Relaxed point defects in Mg2VN3 (Cmc21)

Each is one defect in a periodic cell, named by the atoms that it adds and removes. Nearby atoms may have rearranged, and its site needn't be the most stable one. Unless it was free, the lattice is the bulk crystal's, which may come from another functional.

Mg in place of one N atom (Mg25N35V12, charge +2, atomic moments summing to 0.9 μB), loosely relaxed in r2SCAN+rVV10:
72
Lattice="-9.8477 0 0 -4.9239 -8.6858 0 0 0 10.0263" pbc="T T T"
V -9.857 -7.721 0.003
Mg -11.519 -4.72 0.056
V -9.927 -1.978 0.06
Mg -6.532 -1.962 0.088
V -4.997 -6.737 1.556
N -4.97 -4.892 1.727
N -9.803 -7.901 1.84
N -9.976 -2.079 1.888
N -13.317 -7.586 1.991
N -6.471 -7.6 1.951
N -8.439 -4.689 2.021
N -3.484 -1.828 2.082
N -11.374 -4.694 2.153
N -6.41 -1.875 2.199
Mg -11.447 -6.732 2.266
Mg -8.265 -0.957 2.284
Mg -8.219 -6.689 2.444
Mg -6.582 -3.942 2.475
Mg -3.381 -3.856 2.494
V -9.892 -3.81 2.53
V -4.927 -0.937 2.529
Mg -1.692 -0.884 2.5
Mg -13.514 -7.383 4.038
N -9.853 -3.59 4.366
N -4.937 -0.759 4.374
N -11.434 -6.946 4.492
N -8.389 -0.829 4.51
N -8.38 -6.791 4.562
N -6.427 -4.074 4.585
N -3.48 -3.977 4.591
Mg -6.596 -2.051 4.65
N -1.486 -0.945 4.612
V -9.845 -7.686 4.927
Mg -11.488 -4.857 4.897
Mg -3.301 -1.925 4.942
Mg -8.284 -4.788 4.99
V -9.843 -1.824 4.984
Mg -6.542 -7.611 5.052
V -4.921 -4.829 5.12
Mg -12.1 -8.506 5.915
N -10.019 -7.836 6.787
N -9.856 -2.056 6.809
N -4.905 -5.041 6.923
N -6.52 -1.685 6.878
N -11.331 -4.685 6.996
N -3.536 -1.779 7.024
N -8.419 -4.697 7.069
N -6.394 -7.599 7.204
N -13.242 -7.698 7.446
Mg -8.296 -6.718 7.422
Mg -6.583 -3.77 7.361
Mg -3.288 -3.802 7.429
Mg -1.665 -0.978 7.424
V -9.886 -3.809 7.48
V -4.999 -0.911 7.464
V -4.916 -6.76 7.688
Mg -11.456 -6.563 7.695
Mg -8.34 -1.133 7.779
N -9.897 -3.666 9.334
N -5.016 -0.771 9.309
N -6.453 -3.868 9.444
N -8.452 -6.82 9.506
N -3.442 -3.884 9.499
N -1.505 -1.102 9.524
N -4.974 -6.642 9.627
N -11.305 -6.746 9.737
Mg -13.051 -7.792 9.827
Mg -6.719 -7.811 9.811
N -8.382 -1.128 9.798
Mg -8.245 -4.786 9.923
V -4.957 -4.7 9.892
Mg -3.349 -1.906 9.972

Mg in place of one N atom (Mg25N35V12, charge +4, atomic moments summing to 0.6 μB), loosely relaxed in r2SCAN+rVV10:
72
Lattice="-9.8477 0 0 -4.9239 -8.6858 0 0 0 10.0263" pbc="T T T"
Mg -11.508 -4.713 0.058
V -9.927 -1.967 0.058
Mg -6.521 -1.917 0.088
V -4.988 -6.743 1.55
N -4.963 -4.938 1.722
N -9.806 -7.9 1.832
N -9.975 -2.088 1.879
N -13.335 -7.589 1.993
N -6.435 -7.584 2.013
N -8.432 -4.683 2.013
N -3.484 -1.826 2.085
N -11.377 -4.691 2.16
N -6.4 -1.883 2.202
Mg -11.439 -6.719 2.251
Mg -8.261 -0.999 2.258
Mg -8.235 -6.678 2.434
Mg -6.59 -3.933 2.448
V -9.887 -3.812 2.53
Mg -3.364 -3.84 2.475
V -4.924 -0.93 2.526
Mg -1.686 -0.908 2.493
Mg -13.425 -7.528 4.013
N -9.838 -3.593 4.367
N -4.939 -0.744 4.375
N -11.468 -6.945 4.496
N -8.406 -6.769 4.545
N -8.375 -0.851 4.51
N -6.39 -4.078 4.597
N -3.51 -3.99 4.597
Mg -6.59 -2.043 4.635
N -1.493 -0.99 4.589
V -9.867 -7.674 4.918
Mg -11.473 -4.857 4.894
Mg -3.313 -1.923 4.94
Mg -8.282 -4.784 5.006
V -9.84 -1.841 4.985
Mg -6.717 -7.75 5.073
V -4.919 -4.829 5.146
Mg -12.07 -8.539 5.939
N -10.021 -7.834 6.776
N -9.859 -2.055 6.805
N -6.512 -1.689 6.884
N -4.896 -5.051 6.989
N -11.331 -4.678 6.989
N -3.528 -1.779 7.02
N -6.385 -7.595 7.149
N -8.406 -4.685 7.081
N -13.274 -7.689 7.408
Mg -8.312 -6.7 7.434
Mg -3.257 -3.779 7.445
Mg -6.598 -3.744 7.379
Mg -1.659 -0.992 7.447
V -9.885 -3.805 7.478
V -4.989 -0.908 7.462
V -4.925 -6.77 7.673
Mg -11.451 -6.551 7.681
Mg -8.343 -1.154 7.781
N -9.903 -3.648 9.328
N -5.006 -0.751 9.302
N -8.449 -6.802 9.513
N -3.459 -3.855 9.521
N -6.425 -3.841 9.468
N -1.504 -1.074 9.539
N -4.984 -6.622 9.637
N -11.314 -6.736 9.727
Mg -13.034 -7.79 9.813
Mg -6.745 -7.802 9.828
N -8.378 -1.113 9.802
Mg -8.255 -4.771 9.919
V -4.952 -4.67 9.883
V -9.859 -7.707 10.024
Mg -3.347 -1.865 9.981

Mg in place of one V atom (Mg25N36V11, charge -3), loosely relaxed in r2SCAN+rVV10:
72
Lattice="-9.8477 0 0 -4.9239 -8.6858 0 0 0 10.0263" pbc="T T T"
Mg -13.143 -7.722 0.116
Mg -6.552 -7.718 0.127
N -4.924 -4.849 1.712
N -9.848 -7.906 1.786
N -9.845 -2.11 1.823
N -13.111 -7.723 2.146
N -11.31 -4.737 2.053
N -8.389 -4.735 2.051
N -6.381 -1.872 2.076
N -3.464 -1.867 2.077
N -6.587 -7.719 2.162
Mg -11.45 -6.774 2.473
Mg -8.251 -6.77 2.474
Mg -4.922 -6.734 2.474
Mg -6.531 -3.894 2.483
Mg -3.319 -3.89 2.48
V -9.85 -3.846 2.492
Mg -8.204 -0.96 2.481
V -4.924 -0.956 2.491
Mg -1.64 -0.958 2.481
N -9.849 -3.708 4.344
N -4.923 -0.781 4.337
N -4.921 -6.491 4.54
N -11.286 -6.823 4.606
N -8.413 -6.821 4.605
N -6.422 -3.946 4.58
N -3.426 -3.944 4.577
N -8.379 -1.097 4.603
N -1.465 -1.095 4.602
Mg -13.156 -7.711 4.781
Mg -6.541 -7.706 4.765
V -9.848 -7.727 5.039
Mg -11.486 -4.82 4.968
Mg -8.212 -4.819 4.971
V -9.846 -1.973 5.027
Mg -6.539 -1.946 4.951
Mg -3.306 -1.944 4.952
V -4.922 -4.838 5.067
N -9.847 -7.883 6.889
N -4.921 -4.949 6.935
N -9.848 -2.107 6.879
N -13.299 -7.629 6.994
N -6.397 -7.626 6.988
N -6.395 -1.814 7.048
N -11.315 -4.73 7.064
N -8.384 -4.731 7.066
N -3.452 -1.812 7.05
Mg -8.219 -0.925 7.448
Mg -1.626 -0.921 7.449
Mg -11.511 -6.754 7.451
Mg -8.184 -6.755 7.451
V -4.926 -6.748 7.46
V -9.851 -3.853 7.522
Mg -6.558 -3.834 7.472
Mg -3.289 -3.831 7.476
V -4.925 -0.947 7.515
N -4.927 -6.613 9.34
N -9.85 -3.714 9.363
N -4.925 -0.825 9.358
N -8.376 -6.851 9.54
N -11.315 -6.85 9.539
N -6.431 -3.924 9.526
N -3.417 -3.921 9.529
N -8.381 -1.064 9.549
N -1.462 -1.059 9.553
V -9.846 -7.735 9.979
Mg -11.5 -4.839 9.981
Mg -8.198 -4.838 9.978
V -4.923 -4.806 9.991
V -9.845 -1.946 9.999
Mg -6.562 -1.949 10.007
Mg -3.283 -1.944 10.006

V in place of one N atom (Mg24N35V13, charge +2, atomic moments summing to 1.7 μB), loosely relaxed in r2SCAN+rVV10:
72
Lattice="-9.8477 0 0 -4.9239 -8.6858 0 0 0 10.0263" pbc="T T T"
V -4.94 -4.755 0.038
V -9.836 -1.976 0.02
Mg -3.327 -1.952 0.031
V -4.858 -6.878 1.585
N -9.973 -7.927 1.787
N -5.017 -5.022 1.94
N -9.801 -2.125 1.873
N -13.204 -7.663 1.982
N -6.41 -7.61 2.095
N -8.277 -4.803 2.137
N -11.283 -4.736 2.1
N -3.473 -1.851 2.122
N -6.429 -1.711 2.065
Mg -8.366 -6.863 2.18
Mg -6.575 -3.646 2.221
Mg -11.479 -6.739 2.523
V -9.796 -3.876 2.521
Mg -3.322 -3.908 2.504
Mg -1.619 -0.967 2.503
Mg -8.248 -0.922 2.541
V -4.931 -0.927 2.528
V -6.378 -5.885 3.392
N -9.83 -3.668 4.348
N -8.189 -6.801 4.441
N -4.906 -0.741 4.372
N -6.424 -4.018 4.457
N -11.256 -6.825 4.623
N -3.45 -4.019 4.609
N -1.478 -1.072 4.616
N -8.382 -0.983 4.646
Mg -6.552 -1.943 4.93
V -9.732 -7.68 4.973
Mg -13.148 -7.643 4.979
Mg -11.447 -4.794 4.991
Mg -3.302 -1.973 4.952
V -9.842 -1.934 5.032
Mg -8.273 -4.79 5.077
V -4.94 -4.752 5.171
Mg -6.597 -7.854 5.265
N -9.73 -7.866 6.796
N -9.848 -2.127 6.859
N -4.981 -5.01 6.987
N -6.372 -1.828 7.025
N -13.325 -7.572 7.144
N -11.306 -4.711 7.087
N -8.363 -4.727 7.144
N -3.455 -1.876 7.05
N -6.391 -7.672 7.343
Mg -11.406 -6.735 7.37
Mg -8.222 -0.972 7.387
Mg -3.286 -3.87 7.535
Mg -1.632 -1.078 7.544
V -4.894 -0.954 7.457
Mg -8.229 -6.705 7.598
V -9.849 -3.849 7.565
Mg -6.58 -3.799 7.602
V -4.917 -6.735 7.703
N -4.899 -0.795 9.304
N -9.858 -3.715 9.407
N -11.267 -6.833 9.463
N -8.397 -1.108 9.493
N -4.892 -6.667 9.644
N -3.439 -3.951 9.645
N -1.495 -1.152 9.626
N -8.381 -6.836 9.693
N -6.435 -3.871 9.701
Mg -12.975 -7.835 9.821
Mg -6.637 -7.847 9.77
V -9.874 -7.756 9.978
Mg -11.472 -4.85 10.019
Mg -8.23 -4.815 10.025
Mg -6.557 -1.846 9.964

V in place of one N atom (Mg24N35V13, charge +4), loosely relaxed in r2SCAN+rVV10:
72
Lattice="-9.8477 0 0 -4.9239 -8.6858 0 0 0 10.0263" pbc="T T T"
V -4.837 -4.858 0.018
Mg -13.174 -7.746 0.109
V -9.847 -1.926 0.068
Mg -8.226 -6.989 1.624
N -9.966 -7.937 1.717
N -4.792 -4.989 1.872
N -9.807 -2.154 1.921
Mg -6.462 -3.755 2.027
N -8.219 -4.951 2.123
N -11.241 -4.746 2.054
N -6.373 -1.793 2.109
N -3.417 -1.76 2.079
N -13.313 -7.654 2.326
Mg -3.196 -3.78 2.439
Mg -11.439 -6.751 2.512
V -9.802 -3.903 2.526
Mg -8.204 -1.002 2.547
V -4.905 -0.913 2.51
Mg -1.575 -0.874 2.5
N -6.493 -7.353 2.633
V -4.845 -6.593 2.685
V -7.233 -5.713 3.552
N -9.884 -3.716 4.332
N -6.566 -4.17 4.387
N -4.86 -0.696 4.362
N -3.491 -3.952 4.502
N -11.204 -6.806 4.594
N -8.338 -1.135 4.626
N -1.446 -1.077 4.595
N -8.224 -6.583 4.806
Mg -13.023 -7.78 4.857
V -4.884 -4.913 4.912
Mg -6.482 -2.031 4.868
Mg -3.275 -1.935 4.949
Mg -11.505 -4.809 5.025
V -9.835 -1.964 5.021
Mg -6.511 -7.844 5.122
V -9.788 -7.683 5.058
Mg -8.38 -4.51 5.44
N -4.941 -5.051 6.729
N -9.856 -7.891 6.845
N -13.301 -7.654 6.932
N -9.814 -2.165 6.866
N -6.363 -1.925 6.984
N -3.444 -1.875 7.043
N -11.298 -4.732 7.124
N -6.366 -7.692 7.204
Mg -11.509 -6.761 7.446
N -8.338 -4.699 7.421
Mg -8.183 -0.987 7.436
V -4.924 -1.012 7.441
Mg -8.229 -6.752 7.456
V -4.849 -6.76 7.47
Mg -3.306 -3.882 7.456
Mg -1.614 -1.076 7.488
Mg -6.445 -3.866 7.632
V -9.888 -3.819 7.67
N -4.822 -6.567 9.322
N -4.953 -0.843 9.278
Mg -6.5 -7.738 9.438
N -11.39 -6.888 9.529
N -9.908 -3.67 9.488
N -8.378 -6.91 9.606
N -3.443 -3.929 9.573
N -8.398 -1.046 9.596
N -1.471 -1.041 9.665
Mg -8.208 -4.831 9.75
N -6.348 -3.931 9.756
V -9.953 -7.807 9.905
Mg -11.501 -4.872 9.969
Mg -6.572 -1.872 9.985
Mg -3.307 -1.906 9.997

V in place of one N atom (Mg24N35V13, charge +6), loosely relaxed in r2SCAN+rVV10:
72
Lattice="-9.8477 0 0 -4.9239 -8.6858 0 0 0 10.0263" pbc="T T T"
V -9.873 -1.978 0.006
Mg -6.535 -1.901 0.027
V -9.899 -7.702 0.11
N -11.601 -6.672 0.058
V -12.669 -5.555 1.009
N -4.784 -5.015 1.775
N -9.771 -7.899 1.888
N -9.985 -2.246 1.854
N -6.305 -7.633 2.038
N -3.462 -1.842 1.981
N -8.429 -4.742 2.079
N -6.371 -1.864 2.104
N -11.586 -4.867 2.193
Mg -8.259 -1.169 2.308
Mg -8.172 -6.77 2.498
V -9.893 -3.904 2.536
Mg -6.559 -3.863 2.458
V -4.891 -0.986 2.513
Mg -1.676 -0.979 2.483
V -4.982 -6.659 2.552
Mg -11.325 -6.944 2.77
Mg -3.434 -3.653 2.802
N -4.875 -6.599 4.324
N -9.865 -3.732 4.309
N -8.417 -1.023 4.369
N -4.878 -0.819 4.351
N -6.351 -3.976 4.535
N -8.37 -6.877 4.561
N -1.496 -1.061 4.567
N -11.347 -6.916 4.786
N -3.456 -3.907 4.82
Mg -8.194 -4.861 4.912
V -9.855 -1.915 4.911
Mg -6.57 -1.908 4.907
Mg -6.558 -7.743 4.992
Mg -11.473 -4.846 5.011
Mg -13.209 -7.824 5.103
V -9.775 -7.801 5.063
V -4.939 -4.845 5.081
Mg -3.293 -1.862 5.161
N -9.792 -2.063 6.74
N -9.762 -7.919 6.89
N -4.991 -5.024 6.912
Mg -11.482 -6.812 6.999
N -8.323 -4.724 6.977
N -6.415 -7.646 7.09
N -11.262 -4.768 7.123
N -6.371 -1.798 7.056
N -13.321 -7.689 7.256
Mg -3.304 -3.889 7.251
N -3.442 -1.861 7.275
V -9.727 -3.792 7.369
Mg -6.565 -3.797 7.431
V -5 -6.753 7.535
Mg -8.217 -6.721 7.481
Mg -8.199 -1.062 7.537
Mg -1.58 -0.987 7.489
V -4.922 -0.942 7.582
Mg -11.275 -4.794 9.159
N -9.691 -3.615 9.208
N -5.041 -6.585 9.396
N -4.994 -0.689 9.44
Mg -13.217 -7.805 9.462
N -8.504 -6.81 9.612
N -6.422 -3.892 9.567
N -1.459 -1.085 9.588
N -3.346 -4.191 9.671
N -8.375 -1.065 9.776
V -5.042 -4.848 9.924
Mg -3.294 -2.004 9.9
Mg -6.639 -7.769 9.965
Mg -8.234 -4.793 10.008

V in place of one N atom (Mg24N35V13, charge +8), loosely relaxed in r2SCAN+rVV10:
72
Lattice="-9.8477 0 0 -4.9239 -8.6858 0 0 0 10.0263" pbc="T T T"
V -9.939 -1.91 0.02
Mg -11.431 -4.652 0.122
Mg -6.453 -1.977 0.148
N -9.818 -7.915 1.807
N -5.055 -4.887 1.785
N -10.031 -2.087 1.836
V -5.02 -6.675 1.9
N -8.48 -4.63 1.945
Mg -3.369 -3.76 2.025
N -3.497 -1.77 2.048
N -13.25 -7.658 2.072
N -6.483 -7.562 2.131
Mg -11.388 -6.659 2.087
Mg -8.24 -1.106 2.12
N -6.387 -1.936 2.316
Mg -8.325 -6.618 2.364
N -11.426 -4.654 2.381
Mg -1.71 -0.96 2.472
V -4.927 -0.919 2.537
Mg -6.646 -3.962 2.578
V -9.874 -3.756 2.555
V -13.201 -7.619 3.873
N -4.772 -6.531 4.096
N -11.594 -6.976 4.447
N -9.691 -3.497 4.38
N -4.919 -0.7 4.397
Mg -6.593 -7.707 4.539
N -8.463 -6.739 4.479
N -8.361 -0.66 4.463
N -1.505 -1.031 4.58
Mg -11.352 -4.878 4.737
Mg -6.54 -2.036 4.7
V -9.859 -7.667 4.917
N -6.324 -4.172 4.908
V -9.829 -1.78 4.996
Mg -8.303 -4.784 5.104
Mg -3.318 -1.707 5.069
V -5.425 -5.526 5.516
Mg -12.104 -8.463 6.069
N -6.185 -7.028 6.61
N -10.014 -7.751 6.75
N -11.336 -4.589 6.814
N -9.791 -1.932 6.775
N -6.498 -1.623 6.861
N -4.554 -5.069 7.037
N -8.412 -4.615 7.147
N -3.486 -1.709 7.09
Mg -6.536 -3.667 7.345
Mg -8.238 -6.646 7.385
V -9.899 -3.726 7.413
Mg -1.594 -0.826 7.35
V -4.994 -0.84 7.472
N -13.22 -7.691 7.595
Mg -3.143 -3.672 7.636
Mg -11.411 -6.417 7.736
V -4.788 -6.707 7.809
Mg -8.261 -1.189 7.894
N -9.954 -3.573 9.252
N -5.059 -0.712 9.283
N -6.382 -3.866 9.405
N -1.434 -0.909 9.437
N -8.415 -6.802 9.473
N -4.961 -6.594 9.749
N -3.427 -3.81 9.732
N -11.295 -6.659 9.803
Mg -8.261 -4.719 9.8
Mg -13.022 -7.782 9.862
Mg -3.305 -1.738 9.875
N -8.33 -1.14 9.905
V -9.841 -7.678 10.003
Mg -6.716 -7.714 10.024
V -4.964 -4.685 9.958

V in place of one N atom (Mg24N35V13, charge +3, atomic moments summing to 0.8 μB), loosely relaxed in r2SCAN+rVV10:
72
Lattice="-9.8477 0 0 -4.9239 -8.6858 0 0 0 10.0263" pbc="T T T"
V -4.841 -4.854 0.021
Mg -13.184 -7.733 0.125
V -9.849 -1.923 0.068
Mg -8.233 -6.978 1.616
N -9.968 -7.935 1.715
N -4.796 -4.988 1.856
N -9.81 -2.141 1.919
Mg -6.462 -3.764 2.034
N -8.232 -4.942 2.116
N -11.241 -4.744 2.055
N -6.374 -1.797 2.108
N -3.416 -1.758 2.075
N -13.29 -7.652 2.334
Mg -3.209 -3.788 2.448
Mg -11.435 -6.747 2.524
V -9.797 -3.9 2.522
V -4.905 -0.914 2.509
Mg -1.579 -0.86 2.508
N -6.515 -7.347 2.628
Mg -8.201 -0.994 2.551
V -4.831 -6.598 2.74
V -7.22 -5.749 3.546
N -9.88 -3.713 4.334
N -6.563 -4.173 4.382
N -4.862 -0.704 4.359
N -3.483 -3.94 4.506
N -11.2 -6.807 4.606
N -8.333 -1.137 4.629
N -1.442 -1.072 4.604
N -8.231 -6.6 4.814
Mg -13.043 -7.768 4.86
V -4.892 -4.937 4.869
Mg -6.478 -2.046 4.868
Mg -11.513 -4.803 5.013
V -9.831 -1.966 5.023
Mg -3.274 -1.939 4.953
Mg -6.46 -7.82 5.121
V -9.782 -7.687 5.062
Mg -8.375 -4.528 5.425
N -4.931 -5.057 6.732
N -9.858 -7.898 6.86
N -13.291 -7.658 6.94
N -9.812 -2.161 6.871
N -6.367 -1.927 6.987
N -3.448 -1.875 7.049
N -11.297 -4.729 7.119
N -6.381 -7.7 7.213
Mg -11.511 -6.76 7.442
Mg -8.227 -6.757 7.446
N -8.337 -4.7 7.412
Mg -3.316 -3.89 7.449
Mg -8.181 -0.98 7.439
V -4.929 -1.012 7.447
V -4.852 -6.758 7.454
Mg -1.617 -1.071 7.482
Mg -6.432 -3.877 7.623
V -9.886 -3.818 7.664
N -4.826 -6.563 9.317
N -4.959 -0.847 9.286
Mg -6.498 -7.734 9.43
N -11.392 -6.884 9.53
N -9.907 -3.669 9.484
N -8.383 -6.908 9.6
N -3.436 -3.928 9.568
N -8.399 -1.038 9.6
N -1.474 -1.041 9.661
Mg -8.207 -4.828 9.751
N -6.358 -3.926 9.75
V -9.957 -7.805 9.903
Mg -11.504 -4.867 9.974
Mg -6.578 -1.876 9.988
Mg -3.307 -1.913 9.995

V in place of one N atom (Mg24N35V13, charge +1, atomic moments summing to 2.6 μB), loosely relaxed in r2SCAN+rVV10:
72
Lattice="-9.8477 0 0 -4.9239 -8.6858 0 0 0 10.0263" pbc="T T T"
V -4.942 -4.793 0.023
V -9.838 -1.98 0.019
Mg -3.33 -1.974 0.028
V -4.844 -6.864 1.562
N -9.966 -7.925 1.798
N -9.803 -2.108 1.874
N -13.185 -7.664 1.974
N -5.015 -5.026 1.965
N -6.423 -7.595 2.079
N -8.311 -4.789 2.121
N -11.291 -4.734 2.099
N -3.471 -1.846 2.119
N -6.427 -1.727 2.064
Mg -8.36 -6.851 2.195
Mg -6.576 -3.67 2.212
Mg -11.483 -6.738 2.527
V -9.811 -3.861 2.517
Mg -3.334 -3.908 2.504
Mg -8.239 -0.913 2.541
V -4.934 -0.93 2.532
Mg -1.622 -0.943 2.501
V -6.361 -5.898 3.4
N -9.829 -3.66 4.349
N -8.193 -6.803 4.433
N -6.441 -4.02 4.438
N -4.909 -0.753 4.374
N -11.246 -6.817 4.623
N -3.432 -3.996 4.602
N -8.384 -0.975 4.65
N -1.47 -1.049 4.615
Mg -6.557 -1.956 4.93
V -9.732 -7.689 4.979
Mg -13.159 -7.622 4.992
Mg -11.447 -4.786 4.986
Mg -3.289 -1.963 4.955
V -9.845 -1.928 5.033
Mg -8.268 -4.791 5.064
V -4.93 -4.75 5.149
Mg -6.564 -7.818 5.274
N -9.726 -7.866 6.806
N -4.986 -4.993 6.941
N -9.85 -2.116 6.861
N -6.371 -1.832 7.026
N -11.304 -4.708 7.081
N -8.371 -4.727 7.139
N -3.451 -1.874 7.053
N -13.305 -7.565 7.164
N -6.406 -7.662 7.349
Mg -11.406 -6.735 7.376
Mg -8.217 -0.958 7.384
Mg -3.302 -3.882 7.522
Mg -1.634 -1.054 7.548
V -4.892 -0.956 7.46
Mg -8.22 -6.707 7.609
V -9.853 -3.841 7.562
Mg -6.57 -3.814 7.597
V -4.917 -6.725 7.731
N -4.899 -0.803 9.309
N -9.869 -3.72 9.406
N -11.261 -6.837 9.468
N -8.393 -1.125 9.489
N -3.439 -3.968 9.635
N -1.499 -1.16 9.627
N -8.388 -6.837 9.698
N -4.89 -6.725 9.657
N -6.446 -3.892 9.697
Mg -6.641 -7.855 9.805
Mg -12.974 -7.849 9.826
V -9.873 -7.761 9.989
Mg -11.483 -4.856 10.019
Mg -8.237 -4.817 10.017
Mg -6.553 -1.87 9.96

V in place of one N atom (Mg24N35V13, charge +5, atomic moments summing to 0.8 μB), loosely relaxed in r2SCAN+rVV10:
72
Lattice="-9.8477 0 0 -4.9239 -8.6858 0 0 0 10.0263" pbc="T T T"
V -4.839 -4.86 0.023
Mg -13.159 -7.751 0.069
V -9.849 -1.93 0.064
Mg -8.216 -7.024 1.619
N -9.971 -7.94 1.717
N -4.802 -4.994 1.891
N -9.813 -2.159 1.923
Mg -6.467 -3.755 2.016
N -8.225 -4.974 2.136
N -11.25 -4.737 2.061
N -6.377 -1.798 2.118
N -3.42 -1.754 2.076
N -13.309 -7.648 2.304
Mg -3.2 -3.77 2.432
Mg -11.424 -6.741 2.505
V -9.815 -3.896 2.531
Mg -8.209 -1.013 2.532
V -4.909 -0.912 2.508
Mg -1.577 -0.896 2.511
V -4.824 -6.614 2.637
N -6.478 -7.349 2.67
V -7.266 -5.718 3.532
N -9.878 -3.717 4.334
N -6.534 -4.196 4.37
N -4.857 -0.691 4.361
N -3.475 -3.946 4.514
N -11.229 -6.809 4.59
N -8.336 -1.142 4.608
N -1.443 -1.077 4.599
N -8.248 -6.569 4.769
Mg -13.003 -7.819 4.885
V -4.868 -4.866 4.946
Mg -6.481 -2.015 4.856
Mg -11.486 -4.807 5.04
V -9.833 -1.965 5.022
Mg -3.271 -1.923 4.959
Mg -6.544 -7.854 5.13
V -9.81 -7.683 5.051
Mg -8.366 -4.496 5.448
N -4.929 -5.033 6.742
N -9.862 -7.885 6.832
N -13.315 -7.646 6.933
N -9.807 -2.165 6.863
N -6.364 -1.925 6.97
N -3.446 -1.872 7.046
N -11.295 -4.729 7.132
N -6.375 -7.68 7.198
Mg -11.511 -6.754 7.449
N -8.331 -4.701 7.424
Mg -8.181 -0.991 7.444
V -4.928 -1.01 7.435
Mg -8.243 -6.751 7.472
V -4.86 -6.753 7.478
Mg -3.291 -3.87 7.48
Mg -1.61 -1.077 7.483
Mg -6.446 -3.854 7.646
V -9.883 -3.818 7.674
N -4.828 -6.569 9.326
N -4.961 -0.841 9.27
Mg -6.503 -7.747 9.422
N -11.384 -6.881 9.527
N -9.9 -3.673 9.491
N -8.375 -6.919 9.611
N -3.447 -3.932 9.592
N -8.397 -1.05 9.6
Mg -8.207 -4.845 9.735
N -1.469 -1.046 9.658
N -6.345 -3.934 9.77
V -9.956 -7.809 9.904
Mg -11.495 -4.868 9.97
Mg -6.571 -1.868 9.992
Mg -3.311 -1.899 9.991

V in place of one N atom (Mg24N35V13, charge +7, atomic moments summing to 0.9 μB), loosely relaxed in r2SCAN+rVV10:
72
Lattice="-9.8477 0 0 -4.9239 -8.6858 0 0 0 10.0263" pbc="T T T"
Mg -6.71 -7.717 0.002
V -9.94 -1.913 0.021
Mg -11.435 -4.652 0.12
Mg -6.449 -1.994 0.145
N -9.813 -7.915 1.807
N -5.055 -4.87 1.791
N -10.031 -2.087 1.839
V -5.021 -6.679 1.895
N -8.479 -4.623 1.955
Mg -3.377 -3.762 2.012
N -13.226 -7.674 2.062
N -6.499 -7.563 2.133
Mg -11.387 -6.664 2.087
N -3.491 -1.769 2.053
Mg -8.234 -1.108 2.118
N -6.381 -1.936 2.31
Mg -8.32 -6.616 2.362
N -11.428 -4.657 2.377
V -4.926 -0.92 2.539
Mg -1.707 -0.948 2.47
Mg -6.631 -3.969 2.605
V -9.878 -3.756 2.56
V -13.205 -7.619 3.859
N -4.761 -6.535 4.097
N -11.583 -6.979 4.445
N -9.708 -3.5 4.386
N -4.919 -0.704 4.398
Mg -6.596 -7.698 4.533
N -8.476 -6.733 4.473
N -8.361 -0.673 4.461
N -1.501 -1.028 4.575
Mg -11.363 -4.888 4.74
Mg -6.54 -2.042 4.708
V -9.862 -7.666 4.918
N -6.342 -4.162 4.893
V -9.828 -1.777 4.998
Mg -8.301 -4.777 5.099
Mg -3.313 -1.706 5.069
V -5.447 -5.536 5.522
Mg -12.113 -8.453 6.062
N -6.207 -7.066 6.627
N -10.012 -7.747 6.755
N -11.336 -4.586 6.818
N -9.794 -1.924 6.781
N -6.494 -1.617 6.863
N -4.563 -5.026 7.014
N -8.415 -4.612 7.144
N -3.476 -1.694 7.09
Mg -6.513 -3.677 7.342
Mg -1.586 -0.777 7.343
Mg -8.228 -6.645 7.385
V -9.9 -3.722 7.416
V -4.989 -0.835 7.472
N -13.201 -7.681 7.598
Mg -3.158 -3.675 7.636
Mg -11.423 -6.418 7.737
V -4.788 -6.699 7.806
Mg -8.258 -1.173 7.893
N -9.952 -3.577 9.258
N -5.055 -0.716 9.286
N -6.389 -3.875 9.405
N -1.437 -0.917 9.438
N -8.413 -6.803 9.476
N -4.968 -6.609 9.743
N -3.42 -3.821 9.732
N -11.29 -6.659 9.804
Mg -8.254 -4.716 9.803
Mg -13.032 -7.779 9.867
Mg -3.303 -1.752 9.873
N -8.328 -1.147 9.903
V -9.839 -7.679 10.004
V -4.967 -4.707 9.961

V in place of one N atom (Mg24N35V13, charge -1, atomic moments summing to 1 μB), loosely relaxed in r2SCAN+rVV10:
72
Lattice="-9.8477 0 0 -4.9239 -8.6858 0 0 0 10.0263" pbc="T T T"
V -4.949 -4.778 0.027
V -9.846 -1.973 0.02
Mg -3.336 -1.962 0.039
V -4.847 -6.853 1.594
N -9.932 -7.874 1.816
N -5.027 -4.985 1.938
N -9.824 -2.082 1.872
N -13.172 -7.662 1.956
N -6.408 -7.623 2.019
N -6.428 -1.726 2.048
N -11.323 -4.719 2.085
N -8.379 -4.743 2.055
N -3.455 -1.831 2.12
Mg -8.296 -6.807 2.218
Mg -6.612 -3.678 2.25
Mg -11.482 -6.729 2.544
Mg -3.355 -3.892 2.529
V -9.847 -3.844 2.506
Mg -8.228 -0.906 2.531
Mg -1.63 -0.929 2.52
V -4.928 -0.918 2.554
V -6.241 -5.887 3.526
N -8.066 -6.776 4.412
N -6.47 -4.031 4.419
N -9.836 -3.673 4.352
N -4.919 -0.819 4.373
N -11.298 -6.817 4.632
N -3.422 -3.988 4.601
N -1.471 -1.062 4.631
N -8.389 -0.988 4.641
V -9.704 -7.652 4.897
Mg -6.546 -1.977 4.935
Mg -13.201 -7.604 4.987
Mg -11.469 -4.802 4.979
Mg -3.309 -1.978 4.966
V -9.843 -1.94 5.033
Mg -8.265 -4.805 5.056
V -4.928 -4.81 5.132
Mg -6.519 -7.821 5.313
N -9.722 -7.908 6.803
N -9.848 -2.124 6.867
N -4.981 -5.02 7.001
N -6.384 -1.845 7.034
N -11.31 -4.716 7.086
N -8.378 -4.744 7.139
N -3.445 -1.879 7.066
N -13.292 -7.591 7.18
Mg -11.388 -6.768 7.337
N -6.417 -7.693 7.385
Mg -8.21 -0.966 7.391
Mg -3.318 -3.883 7.518
Mg -1.641 -1.066 7.548
V -4.894 -0.949 7.464
Mg -8.235 -6.743 7.589
V -9.859 -3.854 7.556
Mg -6.562 -3.828 7.586
V -4.917 -6.737 7.711
N -4.905 -0.79 9.326
N -9.884 -3.713 9.396
N -11.26 -6.829 9.462
N -8.397 -1.119 9.5
N -4.885 -6.699 9.644
N -3.439 -3.949 9.629
N -1.5 -1.159 9.618
N -8.378 -6.831 9.68
N -6.467 -3.894 9.673
Mg -12.979 -7.832 9.821
Mg -6.625 -7.843 9.802
V -9.866 -7.745 10.005
Mg -11.499 -4.853 10.014
Mg -8.25 -4.813 9.988
Mg -6.55 -1.877 9.966
